Relaxed structures: P-3m1 Hf2N2S(0001) on Pnnm RuAs2(010)

3 cells of Hf2N2S(0001) on 2 of RuAs2(010), with [01-10] along [001]; the film is strained by +1.3% and −3.3% in the plane and +0.8% along its normal. The learned potential PET-MAD placed the film on the substrate, for up to three pairs of terminations. DFT then relaxed up to 6 Å on each side of the interface, with the rest of the substrate held and the rest of the film rigid, and the same atoms of each slab alone.

The interface (32 As, 24 Hf, 24 N, 16 Ru and 12 S atoms), relaxed in r2SCAN+rVV10:
108
Lattice="-5.9833 0 0 -2.9917 -5.4274 0 0 0 64" pbc="T T F"
As -5.981 -0.903 7.501
As -2.989 -0.903 7.501
Ru -4.487 -2.639 8.445
Ru -1.495 -2.639 8.445
As -5.976 -4.468 9.158
As -2.985 -4.468 9.158
As -4.481 -1.778 10.626
As -1.49 -1.778 10.626
Ru -8.969 -5.418 11.44
Ru -5.977 -5.418 11.44
As -7.473 -3.654 12.269
As -4.481 -3.654 12.269
As -5.983 -0.925 13.699
As -2.992 -0.925 13.699
Ru -4.487 -2.714 14.526
Ru -1.496 -2.714 14.526
As -5.983 -4.502 15.353
As -2.992 -4.502 15.353
As -4.487 -1.789 16.795
As -1.496 -1.789 16.795
Ru -2.992 0 17.622
Ru 0 0 17.622
As -7.479 -3.639 18.449
As -4.487 -3.639 18.449
As -5.983 -0.925 19.892
As -2.992 -0.925 19.892
Ru -4.487 -2.714 20.719
Ru -1.496 -2.714 20.719
As -5.983 -4.502 21.546
As -2.992 -4.502 21.546
As -4.487 -1.789 22.988
As -1.496 -1.789 22.988
Ru -2.992 0 23.815
Ru 0 0 23.815
As -7.479 -3.639 24.642
As -4.487 -3.639 24.642
As -3 -0.964 26.061
As -5.971 -0.938 26.064
Ru -7.459 -2.702 26.892
Ru -4.499 -2.74 26.923
As -6.014 -4.532 27.717
As -2.965 -4.512 27.733
As -4.547 -1.689 29.108
As -1.44 -1.642 29.09
Ru -3.051 -0.018 29.994
Ru -8.82 -5.322 30.084
As -4.584 -3.62 30.529
As -7.448 -3.468 30.606
N -2.529 -1.189 32.221
N -8.489 -5.171 32.343
N -5.141 -3.155 32.321
Hf -6.449 -1.434 32.729
Hf -6.424 -4.949 32.85
Hf -3.183 -3.13 32.882
S -4.368 -5.012 34.719
S -7.315 -3.146 34.685
S -4.364 -1.366 34.714
Hf -8.389 -5.004 36.633
Hf -5.372 -3.181 36.634
Hf -2.401 -1.353 36.63
N -6.362 -4.977 37.076
N -3.347 -3.18 37.07
N -6.355 -1.382 37.08
N -8.414 -4.988 38.803
N -5.422 -3.179 38.803
N -2.43 -1.37 38.803
Hf -6.385 -4.987 39.263
Hf -3.393 -3.178 39.263
Hf -6.385 -1.369 39.263
S -4.394 -4.992 41.163
S -7.386 -3.183 41.163
S -4.394 -1.373 41.163
Hf -8.39 -4.988 43.066
Hf -5.398 -3.179 43.066
Hf -2.407 -1.37 43.066
N -6.362 -4.988 43.525
N -3.37 -3.179 43.525
N -6.362 -1.37 43.525
N -8.414 -4.988 45.247
N -5.422 -3.179 45.247
N -2.43 -1.37 45.247
Hf -6.385 -4.987 45.706
Hf -3.393 -3.178 45.706
Hf -6.385 -1.369 45.706
S -4.394 -4.992 47.608
S -7.386 -3.183 47.608
S -4.394 -1.373 47.608
Hf -8.39 -4.988 49.51
Hf -5.398 -3.179 49.51
Hf -2.407 -1.37 49.51
N -6.362 -4.988 49.969
N -3.37 -3.179 49.969
N -6.362 -1.37 49.969
N -8.414 -4.988 51.691
N -5.422 -3.179 51.691
N -2.43 -1.37 51.691
Hf -6.389 -4.988 52.154
Hf -3.397 -3.179 52.154
Hf -6.389 -1.369 52.154
S -4.417 -4.987 54.05
S -7.409 -3.178 54.05
S -4.417 -1.369 54.05
Hf -8.437 -4.989 55.951
Hf -5.445 -3.18 55.951
Hf -2.453 -1.371 55.951
N -6.42 -4.987 56.501
N -3.428 -3.178 56.501
N -6.42 -1.369 56.501

The strained slab of P-3m1 Hf2N2S(0001) alone (24 Hf, 24 N and 12 S atoms), relaxed in r2SCAN+rVV10:
60
Lattice="-5.9833 0 0 -2.9917 -5.4274 0 0 0 38.4" pbc="T T F"
N -8.331 -5.017 7.092
N -5.339 -3.208 7.092
N -2.348 -1.399 7.092
Hf -6.316 -5.017 7.635
Hf -3.324 -3.208 7.635
Hf -6.316 -1.399 7.635
S -4.339 -5.019 9.524
S -7.331 -3.21 9.524
S -4.339 -1.401 9.524
Hf -8.36 -5.017 11.434
Hf -5.369 -3.208 11.434
Hf -2.377 -1.399 11.434
N -6.334 -5.017 11.888
N -3.342 -3.208 11.888
N -6.334 -1.399 11.888
N -8.396 -5.017 13.61
N -5.404 -3.208 13.61
N -2.413 -1.399 13.61
Hf -6.367 -5.016 14.07
Hf -3.376 -3.207 14.07
Hf -6.367 -1.398 14.07
S -4.377 -5.021 15.971
S -7.368 -3.212 15.971
S -4.377 -1.403 15.971
Hf -8.372 -5.018 17.873
Hf -5.381 -3.209 17.873
Hf -2.389 -1.399 17.873
N -6.344 -5.017 18.332
N -3.353 -3.208 18.332
N -6.344 -1.399 18.332
N -8.396 -5.017 20.054
N -5.404 -3.208 20.054
N -2.413 -1.399 20.054
Hf -6.367 -5.016 20.514
Hf -3.376 -3.207 20.514
Hf -6.367 -1.398 20.514
S -4.377 -5.021 22.415
S -7.368 -3.212 22.415
S -4.377 -1.403 22.415
Hf -8.372 -5.018 24.317
Hf -5.381 -3.209 24.317
Hf -2.389 -1.399 24.317
N -6.344 -5.017 24.777
N -3.353 -3.208 24.777
N -6.344 -1.399 24.777
N -8.396 -5.017 26.498
N -5.404 -3.208 26.498
N -2.413 -1.399 26.498
Hf -6.371 -5.017 26.961
Hf -3.379 -3.208 26.961
Hf -6.371 -1.399 26.961
S -4.4 -5.016 28.857
S -7.391 -3.207 28.857
S -4.4 -1.398 28.857
Hf -8.419 -5.018 30.758
Hf -5.427 -3.209 30.758
Hf -2.436 -1.4 30.758
N -6.402 -5.016 31.308
N -3.411 -3.207 31.308
N -6.402 -1.398 31.308
